Relaxed structures from a DFT study of the aqueous cleavage of the Si-O bond of Si(OH)F2-OSiH3 (a cluster model of SiO2) by water (helped by H3PO4); 3 further explicit waters

They can include metastable forms and fragments. Learned potentials proposed many of the starting structures.

The reactants' complex (2 F, 15 H, 10 O, 1 P and 2 Si atoms, singlet), relaxed in B3LYP-D4 in a continuum of water:
30
pbc="F F F"
O -2.32 1.655 0.14
Si -2.681 0.734 -1.124
F -2.794 -0.807 -0.703
F -4.178 1.109 -1.544
O -1.755 0.89 -2.409
Si -0.333 0.775 -3.252
O 1.524 -2.397 -0.786
O 0.171 2.038 0.69
P 0.973 0.784 0.601
O 2.396 1.092 0.021
O 0.22 -0.227 -0.334
O 1.249 0.066 1.963
O 3.912 -1.047 -0.305
O -2.944 0.608 2.682
O -0.778 -0.949 3.133
H -1.584 -0.386 2.975
H 0.129 -0.628 -3.275
H 0.682 1.662 -2.648
H -0.634 1.226 -4.63
H 1.367 -3.094 -0.129
H 2.44 -2.077 -0.614
H -3.032 1.322 3.332
H 0.423 -0.346 2.426
H 0.686 -1.122 -0.5
H 4.439 -1.292 0.474
H 4.547 -0.99 -1.037
H -2.791 1.06 1.824
H 3.012 0.303 -0.089
H -1.35 1.859 0.355
H -0.994 -1.819 2.762

The products' complex (2 F, 15 H, 10 O, 1 P and 2 Si atoms, singlet), relaxed in B3LYP-D4 in a continuum of water:
30
pbc="F F F"
O 1.044 2.049 -0.596
Si 1.308 2.072 0.992
F 2.77 1.448 1.19
F 1.462 3.576 1.521
O 1.523 -1.681 0.408
Si 2.71 -2.005 1.516
O 0.219 1.378 1.933
O -2.76 0.446 0.338
P -2.111 -1.021 0.505
O -0.844 -0.923 1.311
O -3.133 -1.84 1.418
O -2.042 -1.599 -0.875
O -1.405 1.957 -1.614
O -0.762 -0.372 -2.684
O 1.659 -0.373 -1.954
H 0.117 2.098 -0.966
H 4.002 -1.649 0.886
H 2.721 -3.448 1.868
H 2.501 -1.215 2.754
H -2.84 0.945 1.17
H -0.201 0.495 1.698
H -1.027 0.573 -2.473
H 0.605 -1.462 0.734
H -3.988 -2.035 0.996
H -2.012 1.594 -0.932
H -1.846 2.726 -2.008
H 1.674 -0.924 -1.13
H -1.276 -0.926 -1.976
H 1.681 0.542 -1.608
H 0.252 -0.427 -2.426

An intermediate (2 F, 15 H, 10 O, 1 P and 2 Si atoms, singlet), relaxed in B3LYP-D4 in a continuum of water:
30
pbc="F F F"
O 0.686 -0.988 -1.408
Si 0.023 0.45 -1.973
F -1.171 0.398 -3.075
F 1.177 0.595 -3.192
O 0.441 1.841 -1.216
Si 1.683 2.927 -1.256
O -1.333 0.261 -0.717
O -0.488 0.195 1.861
P 0.581 -0.899 2.279
O 1.19 -0.677 3.603
O -0.204 -2.251 2.184
O 1.683 -0.899 1.144
O -0.698 -3.069 -0.231
O -0.069 2.655 2.483
O -2.97 -1.725 -0.958
H -1.058 0.269 0.236
H 1.554 3.767 -0.042
H 2.99 2.229 -1.238
H 1.587 3.782 -2.463
H 1.34 -0.953 0.212
H -2.013 -0.49 -0.828
H -0.272 1.162 2.115
H -2.33 -2.418 -0.675
H -0.166 -2.432 -0.763
H -0.406 -2.604 1.252
H -0.377 -3.956 -0.46
H 1.442 -1.304 -1.931
H 0.236 2.76 3.399
H -3.665 -1.719 -0.281
H 0.607 3.094 1.941

An intermediate (2 F, 15 H, 10 O, 1 P and 2 Si atoms, singlet), relaxed in B3LYP-D4 in a continuum of water:
30
pbc="F F F"
O -2.076 1.884 0.101
Si -1.099 1.819 1.472
F -0.366 3.209 1.97
F -2.437 2.227 2.457
O 0.291 1.436 0.483
Si 1.504 2.448 -0.019
O 2.842 -3.847 0.544
O 0.735 -0.902 -0.525
P -0.21 -2.065 -0.037
O 0.497 -3.396 -0.409
O -1.569 -1.993 -0.653
O -0.224 -1.999 1.533
O -2.074 0.206 -1.852
O -0.885 0.394 2.341
O 0.156 0.223 -3.134
H -3.002 2.107 0.288
H 2.287 1.692 -1.025
H 2.398 2.826 1.101
H 0.954 3.672 -0.649
H 3.468 -3.149 0.29
H 2.84 -3.838 1.515
H 0.53 0.011 -0.116
H 1.428 -3.556 -0.017
H -1.944 -0.699 -1.383
H -2.049 0.907 -1.109
H -1.229 0.322 -2.417
H -1.548 0.27 3.038
H -0.463 -1.083 1.895
H 0.655 -0.207 -2.412
H 0.589 1.081 -3.27

An intermediate (2 F, 15 H, 10 O, 1 P and 2 Si atoms, singlet), relaxed in B3LYP-D4 in a continuum of water:
30
pbc="F F F"
O -0.576 0.421 2.209
Si 0.67 1.484 1.883
F 0.382 3.088 1.956
F 1.251 1.456 3.445
O -0.109 1.63 0.138
Si -0.655 3.015 -0.676
O 2.473 -1.804 1.409
O -0.098 -0.535 -1.152
P -0.504 -1.849 -0.542
O 0.705 -2.758 -0.171
O -1.331 -2.771 -1.479
O -1.4 -1.608 0.73
O 2.472 0.482 -1.382
O 2.075 0.94 1.234
O -3.48 -1.753 -2.456
H -0.575 0.086 3.121
H -1.095 2.521 -1.997
H 0.463 3.969 -0.812
H -1.78 3.605 0.074
H 2.385 -0.822 1.45
H -3.52 -1.826 -3.424
H -0.146 0.744 -0.395
H 1.406 -2.36 0.471
H -2.186 -2.371 -1.873
H 1.616 0.016 -1.497
H 2.428 1.24 -1.985
H 2.198 0.899 0.247
H -1.129 -0.821 1.294
H -4.277 -2.206 -2.137
H 2.335 -2.114 2.318
